Relaxed structures: amorphous Mo73Si15W12

A learned potential made each cell by melting and quenching, and DFT then relaxed it at 0 K.

A cell of the glass, with its volume free (Mo73Si15W12), relaxed in r2SCAN:
100
Lattice="11.5954 0 0 0 11.5954 0 0 0 11.5954" pbc="T T T"
Mo 4.761 2.274 0.121
Mo 10.736 9.881 0.111
Mo 3.937 9.318 0.176
Mo 9.095 2.359 0.414
Mo 9.893 4.995 0.483
Si 2.838 4.05 0.688
Si 8.551 11.437 0.815
Mo 3.546 6.545 1.098
Mo 6.239 10.369 1.125
Mo 10.986 0.778 1.27
W 1.448 8.232 1.292
Mo 1.66 10.801 1.447
Mo 8.275 8.831 1.473
Mo 2.092 1.79 1.575
Si 4.174 0.111 1.704
W 5.292 4.424 1.704
Mo 0.797 5.652 1.683
Si 5.628 7.925 1.684
Mo 6.661 1.483 1.84
W 10.389 7.341 1.766
Si 7.894 3.81 1.897
W 7.618 6.32 1.909
W 0.065 3.323 2.527
Mo 10.788 9.822 2.696
Mo 3.81 9.191 2.937
Mo 9.168 2.049 3.226
Mo 4.51 2.147 3.188
Mo 2.878 4.57 3.179
Mo 8.493 11.062 3.303
W 9.657 4.917 3.399
Mo 4.973 6.285 3.519
Mo 2.351 7.238 3.649
Mo 11.471 0.612 3.731
Mo 2.707 0.035 3.77
Mo 6.659 8.665 3.814
Mo 5.457 11.013 3.93
Mo 6.734 4.01 4.014
Mo 9.444 7.965 4.163
Mo 0.301 5.895 4.35
Si 7.559 6.36 4.392
Mo 1.052 9.395 4.415
Mo 2.092 2.616 4.508
Mo 6.747 1.469 4.644
Mo 11.215 3.015 5.282
Si 8.71 3.364 5.28
Si 4.671 3.366 5.365
W 4.675 7.929 5.51
Si 7.68 10.283 5.498
Mo 3.137 5.354 5.746
Si 3.281 10.092 5.69
W 10.257 10.189 5.779
Mo 1.13 0.479 5.892
Mo 9.072 0.957 5.851
Mo 4.199 0.922 6.046
Mo 9.356 5.626 6.148
Mo 5.99 5.556 6.152
Mo 2.176 7.615 6.33
W 10.909 7.717 6.43
Mo 7.594 7.862 6.464
Mo 0.447 5.142 6.75
Si 6.635 0.515 6.999
Mo 6.93 3.071 7.034
Mo 5.591 9.872 7.011
Mo 2.421 2.743 7.107
Si 0.947 9.787 7.087
Mo 9.854 3.257 7.502
Mo 10.942 0.582 7.782
Mo 4.539 3.98 7.866
Mo 8.341 10.426 8.018
Mo 4.753 6.924 8.114
Si 8.402 1.338 8.343
Mo 2.077 0.304 8.357
Mo 2.437 5.321 8.435
Mo 3.345 9.637 8.427
Mo 0.865 7.542 8.545
W 9.347 7.602 8.53
Mo 7.09 5.526 8.637
W 4.638 1.05 8.666
Mo 0.486 2.971 8.828
Si 6.884 8.231 8.803
Mo 10.85 9.817 9.009
Mo 10.557 5.394 9.075
Si 6.08 3.015 9.567
Mo 8.7 3.466 9.727
Mo 5.7 10.231 9.775
Mo 2.731 2.757 10.047
Mo 9.759 0.521 10.235
Mo 2.973 7.421 10.226
Mo 4.515 5.039 10.42
W 1.563 9.72 10.419
Mo 0.744 0.655 10.592
Mo 6.926 0.749 10.566
Mo 8.283 9.58 10.56
Mo 1.353 5.416 10.755
Mo 3.456 0.126 10.861
Mo 8.421 6.776 10.858
Mo 5.907 7.338 10.933
Mo 11.283 7.472 10.852
Mo 6.999 4.499 11.339
Mo 0.075 3.159 11.44

A cell of the glass, with its volume free (Mo73Si15W12), relaxed in r2SCAN:
100
Lattice="11.5942 0 0 0 11.5942 0 0 0 11.5942" pbc="T T T"
Mo 5.745 7.692 0.035
W 11.466 2.7 0.099
Mo 9.138 8.169 0.134
Mo 7.773 5.722 0.637
Mo 2.386 0.824 0.652
Si 0.175 7.261 0.677
Si 6.893 3.04 0.794
Mo 2.371 3.731 0.868
Mo 4.861 4.479 1.236
W 7.416 10.133 1.405
Mo 9.591 0.593 1.502
Si 0.327 11.352 1.485
Mo 2.649 6.393 1.557
Mo 0.122 4.836 1.681
Mo 9.29 3.38 1.771
Mo 4.538 8.913 2.045
Mo 1.843 9.214 1.999
Mo 10.411 9.216 2.098
W 4.733 0.206 2.21
Si 5.548 6.547 2.324
Mo 9.628 6.32 2.384
Mo 0.305 2.096 2.539
Mo 7.185 1.251 2.735
W 3.199 2.454 2.879
Mo 7.572 7.969 2.873
Mo 7.32 4.661 3.003
Mo 0.561 6.917 3.156
Mo 2.096 11.531 3.326
Si 9.475 1.587 3.779
Mo 5.514 2.835 3.833
Mo 3.935 5.156 3.847
Si 2.947 7.506 3.839
Mo 1.488 4.32 3.863
Mo 6.132 10.306 3.887
Mo 8.626 10.685 3.872
W 11.125 11.216 3.941
Mo 10.268 3.925 4.218
Mo 9.92 8.312 4.519
Mo 3.535 9.866 4.515
Mo 5.323 7.596 4.644
Mo 0.915 8.874 4.643
Mo 4.506 0.817 4.862
Mo 1.245 1.718 4.996
Mo 8.186 6.122 5.051
Mo 7.852 3.088 5.174
Si 5.957 4.984 5.278
Mo 10.965 6.144 5.35
Si 7.636 8.836 5.413
Mo 1.829 6.074 5.879
Mo 7.292 0.294 6.004
Mo 3.165 3.24 6.003
Mo 10.147 1.439 6.213
W 0.942 10.829 6.249
Mo 0.277 3.662 6.343
W 9.821 10.175 6.393
Mo 5.418 10.066 6.484
Si 9.395 4.463 6.721
Mo 3.123 8.49 6.747
Mo 5.615 2.661 6.792
Mo 4.103 5.637 6.822
Mo 3.38 0.011 7.046
Mo 6.299 7.38 6.953
Mo 0.186 8.176 7.081
Mo 9.147 7.197 7.308
Si 8.149 2.463 7.605
Mo 6.86 4.887 7.622
Mo 1.361 1.525 7.805
W 7.528 9.61 7.884
Si 1.905 4.403 8.045
Si 10.983 0.006 8.105
Mo 11.301 5.57 8.117
Si 4.022 1.87 8.661
Mo 2.366 6.936 8.7
W 1.348 9.809 8.7
Mo 8.601 0.344 8.832
Mo 10.711 2.796 8.77
Mo 5.756 0.056 8.885
Mo 4.118 4.275 9.082
W 5.083 6.981 9.118
W 4.18 9.433 9.148
Mo 9.825 9.467 9.16
Mo 8.754 4.737 9.26
Mo 6.521 2.505 9.495
W 7.863 7.138 9.631
Mo 11.342 7.505 9.785
Mo 2.802 11.582 9.856
Mo 1.949 2.604 10.032
Mo 11.427 0.439 10.424
Mo 7.071 9.609 10.375
Mo 6.152 4.835 10.523
Mo 1.318 5.202 10.554
Mo 8.972 2.43 10.78
Si 3.754 5.918 10.993
Mo 2.545 8.251 11.05
Si 9.172 10.871 11.132
Mo 10.217 5.296 11.182
Mo 0.138 9.64 11.311
Mo 4.534 2.073 11.404
Mo 6.88 0.598 11.454
Mo 4.659 10.556 11.538

A cell of the glass, with its volume free (Mo73Si15W12), relaxed in r2SCAN:
100
Lattice="11.593 0 0 0 11.593 0 0 0 11.593" pbc="T T T"
Mo 10.096 10.633 0.105
Mo 1.697 7.39 0.365
Mo 9.048 1.604 0.472
Mo 4.911 4.509 0.66
Mo 7.573 10.336 0.749
Mo 0.576 1.419 0.798
Mo 1.781 4.263 0.761
Mo 10.926 5.728 0.849
Si 3.489 9.642 0.809
Mo 4.21 7.058 1.004
Mo 3.589 2.243 1.105
Mo 7.233 6.04 1.257
Si 8.85 4.072 1.415
Mo 8.893 8.225 1.642
Mo 5.091 11.376 1.938
Si 0.148 10.694 2.008
Si 7.395 0.744 2.083
W 6.402 3.014 2.212
Si 11.414 8.05 2.205
Mo 10.99 3.388 2.332
Mo 5.7 8.504 2.323
Mo 2.374 0.048 2.442
Mo 2.096 8.81 2.63
Mo 1.291 5.84 2.735
Mo 9.443 11.105 2.82
Mo 3.682 4.227 3.196
W 10.016 6.102 3.2
Mo 1.676 2.742 3.319
Mo 5.663 5.714 3.379
Mo 8.853 2.154 3.642
Mo 4.199 1.524 3.726
Mo 7.2 9.837 3.722
Mo 11.351 1.071 3.838
Mo 8.113 4.599 3.844
Si 7.6 7.221 3.798
Mo 3.374 6.95 3.934
Mo 9.738 8.658 4.125
Mo 6.728 0.723 4.411
Mo 4.615 10.436 4.362
Mo 0.264 10.119 4.474
Mo 0.594 7.386 4.826
Mo 5.961 3.208 4.901
Si 2.634 9.069 5.043
Mo 10.886 4.202 5.052
Mo 1.788 4.934 5.339
W 2.301 0.104 5.374
Mo 5.319 8.042 5.377
Mo 9.165 11.164 5.397
Si 0.88 2.254 5.754
Mo 3.253 2.874 5.777
Si 4.291 5.228 5.751
Mo 9.482 6.353 5.815
Mo 6.682 5.897 6
Mo 7.86 8.438 6.078
Si 4.734 0.854 6.274
Mo 10.031 2.043 6.429
Mo 8.197 3.889 6.451
Mo 6.497 10.559 6.608
Mo 3.046 7.259 6.83
Mo 10.353 8.938 6.755
Mo 0.107 0.082 6.914
Mo 7.329 1.427 6.987
Mo 1.232 9.278 7.051
W 3.806 10.094 7.11
W 0.403 6.18 7.186
W 5.198 3.255 7.462
Si 9.38 0.05 7.911
Mo 0.411 3.269 7.977
Mo 2.626 1.484 8.053
W 2.727 4.571 8.07
Mo 9.932 4.72 8.226
Mo 4.943 6.012 8.275
Mo 7.787 6.761 8.325
Si 8.296 9.374 8.276
Mo 5.787 8.735 8.456
Mo 7.12 4.395 8.8
W 4.969 0.102 8.932
Si 10.289 7.231 8.853
Mo 1.957 10.739 9.038
Mo 9.165 2.36 9.139
Mo 10.638 9.825 9.215
Si 6.644 1.979 9.324
Mo 1.248 7.822 9.267
Mo 11.366 0.882 9.624
Mo 7.717 11.283 9.738
Mo 3.574 8.624 9.915
W 4.427 3.12 9.985
Mo 0.441 5.435 9.985
Mo 1.835 2.744 10.34
W 3.262 5.682 10.41
Si 5.95 6.832 10.559
W 8.156 8.465 10.6
Mo 8.933 5.766 10.705
Mo 3.233 0.287 10.945
W 10.633 3.436 10.963
Mo 5.542 9.77 11.02
Mo 7.231 3.589 11.197
Mo 10.801 7.998 11.204
Mo 1.159 10.073 11.426
Mo 5.992 1.132 11.543

A cell of the glass, with its volume free (Mo73Si15W12), relaxed in r2SCAN:
100
Lattice="11.5935 0 0 0 11.5935 0 0 0 11.5935" pbc="T T T"
Mo 2.094 6.26 0.158
Mo 1.122 1.436 0.367
Mo 6.919 4.598 0.372
Mo 6.167 7.414 0.453
Mo 10.279 9.223 0.609
W 2.837 10.875 0.795
W 9.506 4.487 0.856
Si 11.3 6.654 0.901
Si 2.789 3.764 1.084
Mo 1.17 8.773 1.171
Mo 10.246 1.88 1.434
Mo 0.413 4.25 1.458
W 3.684 8.367 1.473
Mo 4.281 5.881 1.712
Mo 5.114 3.238 1.797
Mo 5.548 0.675 1.93
Si 7.827 6.278 1.948
W 5.88 9.813 1.916
Mo 8.522 11.1 1.948
Mo 11.542 11.177 2.047
W 7.712 2.269 2.081
Mo 8.356 8.598 2.233
Si 3.097 1.448 2.315
Mo 10.094 6.105 2.996
Mo 1.515 6.764 3.129
Mo 0.75 1.895 3.194
Mo 7.484 4.432 3.403
Mo 5.906 7.148 3.36
W 2.177 10.615 3.397
Mo 9.96 3.395 3.546
W 11.245 8.765 3.45
Mo 2.611 3.991 3.604
Si 4.94 4.654 3.819
Si 7.343 0.506 3.891
Si 0.301 4.802 4.177
Mo 9.759 1.059 4.261
Mo 4.139 9.002 4.433
Mo 6.819 9.644 4.433
Mo 4.858 11.519 4.353
Mo 5.901 2.46 4.604
Mo 8.176 7.342 4.604
Mo 9.404 10.172 4.572
Mo 2.783 1.557 4.856
Mo 3.7 6.492 4.963
Si 9.198 5.123 5.224
Mo 0.458 11.31 5.227
Mo 10.766 7.092 5.476
Mo 1.581 8.583 5.462
Mo 0.433 2.732 5.715
Mo 6.357 5.14 5.655
Mo 8.527 2.961 6.145
Mo 1.596 5.674 6.144
Si 5.887 7.689 6.08
Mo 3.619 3.835 6.187
W 3.061 10.814 6.301
Mo 7.282 0.604 6.381
Si 4.718 1.402 6.58
Si 10.885 9.358 6.597
Mo 8.255 9.096 6.798
W 5.63 10.178 6.791
Mo 10.018 0.25 6.944
Mo 7.949 6.228 7.24
Mo 3.437 8.025 7.272
Mo 10.573 5.214 7.417
Mo 2.247 1.401 7.528
Mo 6.339 3.213 7.566
Mo 4.869 5.775 7.726
Si 10.341 2.724 7.832
W 1.091 3.694 8.048
Mo 0.614 7.474 7.954
Mo 1.173 10.211 8.097
Mo 6.298 8.267 8.645
Mo 3.973 3.15 8.739
Si 4.082 9.935 8.751
Mo 5.428 0.618 8.858
W 8.399 1.475 8.872
Mo 9.319 7.433 8.877
Mo 7.643 10.636 8.926
Mo 0.109 0.956 9.05
Mo 10.215 10.022 9.049
Mo 2.393 5.9 9.059
Mo 8.696 4.291 9.318
Mo 6.755 5.845 9.644
Mo 2.724 0.233 9.824
Mo 11.255 5.416 10.152
Mo 4.349 7.393 10.168
Mo 6.218 2.756 10.269
Mo 11.561 7.992 10.291
Mo 2.402 8.915 10.335
Mo 10.812 2.905 10.459
Mo 1.904 3.47 10.453
Mo 4.401 4.759 10.861
Si 0.571 10.655 10.903
Mo 9.84 0.162 11.085
Mo 5.12 10.112 11.052
W 7.83 9.376 11.199
Mo 6.979 0.343 11.32
Si 8.475 2.466 11.255
Mo 8.889 6.843 11.332
Mo 4.046 1.721 11.435

A cell of the glass, with its volume free (Mo73Si15W12), relaxed in r2SCAN:
100
Lattice="11.5857 0 0 0 11.5857 0 0 0 11.5857" pbc="T T T"
W 1.798 1.2 0.218
Mo 9.934 4.571 0.218
Mo 8.532 1.564 0.427
Mo 7.371 8.296 0.524
Mo 0.323 6.619 0.572
Mo 10.748 11.355 0.769
Si 10.032 8.892 0.951
Mo 3.966 2.963 1.095
Si 7.721 5.841 1.231
Mo 11.162 2.502 1.411
Si 1.269 10.201 1.391
Mo 5.124 6.464 1.541
Mo 5.395 9.804 1.556
Mo 6.372 3.763 1.711
Mo 3.094 8.449 1.747
Mo 8.305 10.502 1.828
Mo 2.546 5.554 1.851
Mo 6.58 1.18 1.97
W 3.421 11.524 2.22
Mo 9.685 6.758 2.308
Si -0.001 4.842 2.35
Mo 2.016 2.953 2.721
Mo 0.704 0.593 2.845
Mo 8.984 3.842 2.785
W 9.557 1.209 2.986
Mo 0.521 7.532 2.998
Si 10.725 10.175 3.117
Mo 7.005 8.505 3.311
Mo 4.45 2.186 3.551
Mo 4.527 4.683 3.771
Mo 7.378 5.665 3.79
W 1.785 9.991 3.943
Mo 2.991 7.222 4.088
Mo 11.526 2.887 4.231
Mo 4.375 9.54 4.194
Mo 9.347 8.434 4.317
Mo 5.691 0.062 4.366
Mo 7.101 2.712 4.378
Mo 1.55 5.161 4.414
Mo 8.256 11.202 4.424
W 10.467 5.691 4.611
Mo 2.597 0.76 4.968
Mo 5.456 7.118 4.992
Mo 10.933 11.244 5.327
Mo 0.256 8.537 5.377
Mo 9.471 2.096 5.527
Si 6.114 4.654 5.831
Mo 6.841 9.607 5.777
Mo 5.065 2.318 6.061
Mo 2.375 3.401 6.054
Mo 8.667 4.604 6.104
W 7.812 7.123 6.152
Mo 3.785 5.596 6.329
Mo 2.907 8.595 6.351
Si 0.294 1.772 6.483
W 7.426 0.859 6.686
Mo 1.373 6.525 6.786
Mo 11.455 4.364 6.948
Mo 10.325 6.969 6.86
Mo 9.288 9.639 6.897
Mo 4.54 11.023 6.885
Mo 1.574 11.121 6.983
Si 3.232 1.652 7.52
Mo 5.24 8.415 7.546
Mo 0.206 9.26 7.942
W 10.265 0.174 7.993
W 9.687 2.705 8.001
Mo 7.144 3.32 8
Mo 6.281 6.02 8.01
Mo 7.251 10.505 8.302
Mo 4.69 3.923 8.359
Mo 9.127 5.586 8.747
Si 3.76 6.581 8.688
W 5.471 1.138 8.769
Mo 1.066 2.112 8.841
Mo 2.135 4.632 8.831
W 2.687 8.97 8.89
Si 9.855 8.145 8.978
W 0.302 6.541 9.327
Mo 2.954 0.14 9.361
Si 8.114 1.093 9.422
Mo 7.36 8.155 9.404
Si 4.991 10.185 9.414
Si 11.159 4.149 9.521
Mo 0.561 11.108 9.926
Si 3.369 2.608 10.177
Si 8.476 3.446 10.168
Mo 9.457 10.312 10.249
Mo 10.59 1.822 10.482
Mo 6.891 5.476 10.525
Mo 5.048 7.889 10.651
Mo 6.14 2.63 10.801
Mo 0.417 8.831 10.947
Mo 4.344 4.995 10.953
Mo 2.596 6.922 10.993
Mo 9.387 7.011 11.052
Mo 6.852 11.023 11.056
Mo 3.088 9.936 11.288
Mo 1.276 3.972 11.402
Mo 4.605 0.554 11.454
